Relaxed point defects in AgZn2GaS4 (I-4)

Each is one defect in a periodic cell, named by the atoms that it adds and removes. Nearby atoms may have rearranged, and its site needn't be the most stable one. Unless it was free, the lattice is the bulk crystal's, which may come from another functional.

One Ag vacancy (Ag7Ga8S32Zn16), relaxed in r2SCAN:
63
Lattice="-10.9116 0 0 0 -10.9116 0 16.3673 16.3673 11.0155" pbc="T T T"
Zn -8.243 -8.24 0.041
Ag -5.456 -5.456 0
Zn -2.668 -2.671 0.041
Ag -5.456 0 0.003
S -6.94 -6.886 1.447
S -3.971 -4.026 1.447
S -1.367 -1.298 1.361
S 1.367 1.298 1.361
S -1.462 -6.886 1.452
S 1.462 -4.026 1.452
S -6.933 -1.417 1.454
S -3.978 1.417 1.454
Ga -2.717 -5.454 2.743
Ga 2.717 -5.458 2.743
Zn -5.456 -2.724 2.744
Zn -0.036 -2.664 2.699
Ga -2.683 -0.031 2.71
Ga 2.683 0.031 2.71
Zn -5.456 2.724 2.744
Zn 0.036 2.664 2.699
S -1.297 -4.18 4.033
S 4.144 -4.2 4.043
S -4.135 -1.256 4.036
S 4.135 1.256 4.036
S -4.144 4.2 4.043
S 1.297 4.18 4.033
S 1.319 -1.266 4.054
S -1.319 1.266 4.054
Ag -2.721 -2.724 5.501
Zn 0 0 5.497
Zn 5.456 0 5.508
Ag 2.721 2.724 5.501
Ag 8.179 2.735 5.515
Zn 0 5.456 5.508
Zn 5.456 5.456 5.518
Ag 2.732 8.177 5.515
S 1.256 1.312 6.972
S 6.711 1.321 6.979
S 4.19 4.136 6.961
S 9.636 4.158 6.983
S 1.276 6.753 6.983
S 6.722 6.775 6.961
S 4.2 9.591 6.979
S 9.656 9.599 6.972
Ga 10.91 2.739 8.273
Ga 5.487 2.773 8.306
Zn 8.12 5.42 8.317
Zn 2.792 5.491 8.317
Ga 5.425 8.138 8.306
Ga 10.913 8.173 8.273
Zn 2.732 10.911 8.272
Zn 8.18 10.912 8.272
S 12.342 3.994 9.564
S 9.481 6.918 9.564
S 6.873 9.434 9.561
S 12.342 9.427 9.568
S 4.038 12.389 9.561
S 9.481 12.396 9.568
S 6.754 4.089 9.654
S 4.158 6.823 9.654
Zn 13.696 8.124 10.975
Ag 5.456 10.912 11.012
Zn 8.127 13.699 10.975
